Relaxed surfaces of InGeAsO6 (P312)

Miller indices refer to the conventional cell with roughly a = 4.8 Å, c = 4.6 Å. A slab's termination, or an adsorbate's site, needn't be the most stable one. Unless it was free, the lattice is the bulk crystal's, which may come from another functional.

A (2-1-12) slab (7 As, 7 Ge, 7 In and 42 O atoms), relaxed in r2SCAN+rVV10:
63
Lattice="6.6769 0 0 0 8.4185 0 0 0 26.7192" pbc="T T F"
O 6.238 8.381 7.236
O 1.635 1.575 7.982
O 1.544 6.835 8.012
In 2.99 0.023 8.395
Ge 6.626 1.335 8.416
As 6.582 7.134 8.442
O 4.684 1.554 8.602
O 4.686 6.894 8.559
O 4.307 4.168 8.784
O 6.508 2.798 9.541
O 6.519 5.669 9.506
O 0.032 8.393 9.698
As 4.648 2.846 9.891
Ge 4.64 5.575 9.886
In 1.342 4.209 10.099
O 2.842 2.672 10.291
O 2.804 5.766 10.331
O 2.704 8.381 10.508
O 4.915 4.18 11.164
O 4.77 1.579 11.27
O 4.723 6.867 11.313
Ge 2.944 1.416 11.66
As 2.94 6.999 11.665
In 6.207 0.002 11.769
O 1.085 1.549 12.027
O 1.125 6.896 11.991
O 0.928 4.175 12.187
O 3.198 8.387 12.849
O 2.974 2.681 13.047
O 3.014 5.763 13.01
As 1.17 2.786 13.36
In 4.508 4.205 13.36
Ge 1.17 5.625 13.36
O 6.043 2.681 13.672
O 6.002 5.763 13.709
O 5.818 8.387 13.871
O 1.412 4.175 14.533
O 1.255 1.549 14.692
O 1.215 6.896 14.729
In 2.81 0.002 14.95
Ge 6.073 1.416 15.059
As 6.077 6.999 15.054
O 4.246 1.579 15.449
O 4.294 6.867 15.406
O 4.101 4.18 15.555
O 6.312 8.381 16.212
O 6.175 2.672 16.428
O 6.213 5.766 16.388
In 0.998 4.209 16.62
As 4.368 2.846 16.828
Ge 4.377 5.575 16.833
O 2.308 8.393 17.021
O 2.509 2.798 17.178
O 2.498 5.669 17.213
O 4.709 4.168 17.935
O 4.332 1.554 18.117
O 4.331 6.894 18.16
In 6.027 0.023 18.324
Ge 2.391 1.335 18.303
As 2.434 7.134 18.277
O 0.705 1.575 18.737
O 0.796 6.835 18.707
O 2.779 8.381 19.483

A (11-22) slab (7 As, 7 Ge, 7 In and 42 O atoms), relaxed in r2SCAN+rVV10:
63
Lattice="6.6769 0 0 0 8.4185 0 0 0 24.9216" pbc="T T F"
O 5.468 0.002 7.03
O 5.151 2.484 7.302
O 1.117 0.031 7.433
O 5.086 5.88 7.356
O 1.135 2.599 7.468
O 1.208 5.793 7.459
As 6.567 1.464 7.615
Ge 6.589 6.924 7.593
In 3.318 8.408 7.663
O 3.535 4.245 8.761
In 1.363 4.248 8.889
O 3.331 1.549 9.004
O 3.348 6.85 8.99
Ge 4.706 2.829 9.065
As 4.712 5.61 9.071
O 6.099 1.452 9.314
O 6.036 6.931 9.345
O 5.892 4.24 9.368
O 1.754 0.04 10.472
O 1.622 2.687 10.624
O 1.569 5.71 10.678
As 2.919 1.432 10.795
Ge 2.916 6.997 10.8
O 4.272 2.664 10.907
O 4.3 5.718 10.87
In 6.264 8.407 10.881
O 4.086 0.038 11.075
O 6.661 4.238 12.164
O 6.52 6.853 12.319
O 6.485 1.537 12.356
Ge 1.17 2.828 12.461
In 4.508 4.21 12.461
As 1.17 5.589 12.461
O 2.532 1.537 12.566
O 2.497 6.853 12.602
O 2.356 4.238 12.758
O 4.93 0.038 13.847
O 4.745 2.664 14.015
In 2.753 8.407 14.041
As 6.098 1.432 14.127
O 4.717 5.718 14.051
Ge 6.101 6.997 14.122
O 0.771 5.71 14.243
O 0.717 2.687 14.298
O 0.586 0.04 14.449
O 2.918 1.452 15.607
O 3.125 4.24 15.554
O 2.981 6.931 15.576
O 5.686 1.549 15.917
Ge 4.311 2.829 15.856
As 4.305 5.61 15.85
O 5.669 6.85 15.932
In 0.977 4.248 16.032
O 5.482 4.245 16.161
As 2.449 1.464 17.307
Ge 2.428 6.924 17.328
In 5.699 8.408 17.259
O 1.223 0.031 17.489
O 1.205 2.599 17.454
O 1.131 5.793 17.463
O 3.866 2.484 17.62
O 3.931 5.88 17.565
O 3.549 0.002 17.891

A (0001) slab (6 As, 6 Ge, 6 In and 36 O atoms), relaxed in r2SCAN+rVV10:
54
Lattice="4.8604 0 0 0 8.4185 0 0 0 28.0736" pbc="T T F"
In 0.011 8.394 8.171
O 1.986 0.027 8.262
O 3.879 1.686 8.306
O 3.874 6.693 8.285
O 1.522 2.59 8.409
O 1.427 5.809 8.393
O 4.194 4.227 8.462
As 2.423 1.489 9.412
Ge 0.025 2.878 9.401
As 4.858 5.529 9.373
Ge 2.401 6.929 9.421
O 3.184 0.033 10.3
O 0.856 1.397 10.38
O 0.771 7.01 10.356
O 3.307 2.63 10.489
O 0.686 4.253 10.523
O 3.352 5.755 10.484
In 2.461 4.216 11.724
In 4.831 8.416 11.788
O 1.788 0.033 13.003
O 3.945 1.525 13.019
O 1.572 2.656 13.008
O 4.202 4.244 13.028
O 1.511 5.739 13.014
O 3.994 6.863 13.026
As 2.427 1.405 14.036
Ge 0.008 2.809 14.031
As 0.003 5.615 14.038
Ge 2.423 7.018 14.042
O 3.088 0.034 15.046
O 3.297 2.653 15.048
O 0.919 1.53 15.06
O 0.642 4.243 15.07
O 3.346 5.735 15.055
O 0.858 6.865 15.066
In 2.459 4.206 16.286
In 4.83 0.006 16.35
O 1.744 0.044 17.55
O 3.939 1.546 17.59
O 3.983 6.84 17.584
O 1.66 2.801 17.717
O 1.574 5.606 17.694
O 4.107 4.242 17.774
As 2.433 1.32 18.701
Ge 0.029 2.719 18.652
As 0.008 5.698 18.662
Ge 2.405 7.087 18.672
O 3.097 0.017 19.612
O 1.003 1.6 19.681
O 0.908 6.8 19.664
O 3.417 2.484 19.788
O 0.444 4.236 19.811
O 3.411 5.895 19.768
In 2.419 4.185 19.902

A (2-1-12) slab (11 As, 11 Ge, 11 In and 66 O atoms), relaxed in r2SCAN+rVV10 with the first 33 atoms held:
99
Lattice="6.6769 0 0 0 8.4185 0 0 0 33.3841" pbc="T T F"
O 6.045 2.688 13.657
O 6.005 5.762 13.695
O 5.856 8.387 13.835
O 1.391 4.178 14.551
O 1.242 1.553 14.691
O 1.202 6.897 14.728
In 2.739 0 15.026
Ge 6.078 1.403 15.026
As 6.078 7.015 15.026
O 4.276 6.897 15.323
O 4.236 1.553 15.361
O 4.087 4.178 15.501
O 6.299 8.387 16.217
O 6.11 2.688 16.395
O 6.15 5.762 16.357
As 4.309 2.806 16.692
In 0.97 4.209 16.692
Ge 4.309 5.612 16.692
O 2.507 2.688 16.99
O 2.467 5.762 17.027
O 2.318 8.387 17.167
O 4.53 4.178 17.883
O 4.381 1.553 18.023
O 4.341 6.897 18.061
In 5.878 0 18.358
Ge 2.54 1.403 18.358
As 2.54 7.015 18.358
O 0.698 1.553 18.693
O 0.738 6.897 18.656
O 0.549 4.178 18.834
O 2.761 8.387 19.549
O 2.572 2.688 19.727
O 2.612 5.762 19.689
O 6.239 8.385 7.225
O 1.637 1.581 7.975
O 1.546 6.838 8.004
In 2.987 0.028 8.4
Ge 6.627 1.342 8.405
As 6.584 7.137 8.43
O 4.682 1.555 8.596
O 4.682 6.904 8.553
O 4.298 4.173 8.777
O 6.506 2.804 9.529
O 6.515 5.674 9.494
O 0.039 8.398 9.684
As 4.642 2.847 9.881
Ge 4.632 5.585 9.876
In 1.344 4.214 10.095
O 2.843 2.675 10.296
O 2.804 5.773 10.334
O 2.707 8.387 10.515
O 4.925 4.186 11.146
O 4.774 1.585 11.269
O 4.724 6.871 11.313
In 6.22 0.006 11.743
Ge 2.948 1.416 11.675
As 2.941 7.009 11.679
O 1.09 1.56 12.029
O 1.128 6.895 11.993
O 0.928 4.181 12.183
O 3.186 8.389 12.873
O 2.974 2.695 13.049
O 3.014 5.757 13.01
In 4.526 4.209 13.303
As 1.172 2.801 13.362
Ge 1.173 5.618 13.363
As 0.768 2.801 20.023
Ge 0.768 5.618 20.022
In 4.092 4.209 20.081
O 5.644 2.695 20.336
O 5.603 5.757 20.374
O 5.431 8.389 20.512
O 1.012 4.181 21.201
O 0.851 1.56 21.355
O 0.813 6.895 21.391
In 2.397 0.006 21.641
Ge 5.669 1.416 21.709
As 5.676 7.009 21.705
O 3.844 1.585 22.115
O 3.893 6.871 22.071
O 3.693 4.186 22.238
O 5.911 8.387 22.869
O 5.814 5.773 23.05
O 5.774 2.675 23.088
In 0.597 4.214 23.289
As 3.975 2.847 23.503
Ge 3.985 5.585 23.508
O 1.902 8.398 23.701
O 2.111 2.804 23.856
O 2.102 5.674 23.89
O 4.319 4.173 24.607
O 3.935 1.555 24.788
O 3.935 6.904 24.831
In 5.63 0.028 24.984
Ge 1.99 1.342 24.979
As 2.033 7.137 24.954
O 0.303 1.581 25.409
O 0.394 6.838 25.38
O 2.378 8.385 26.159
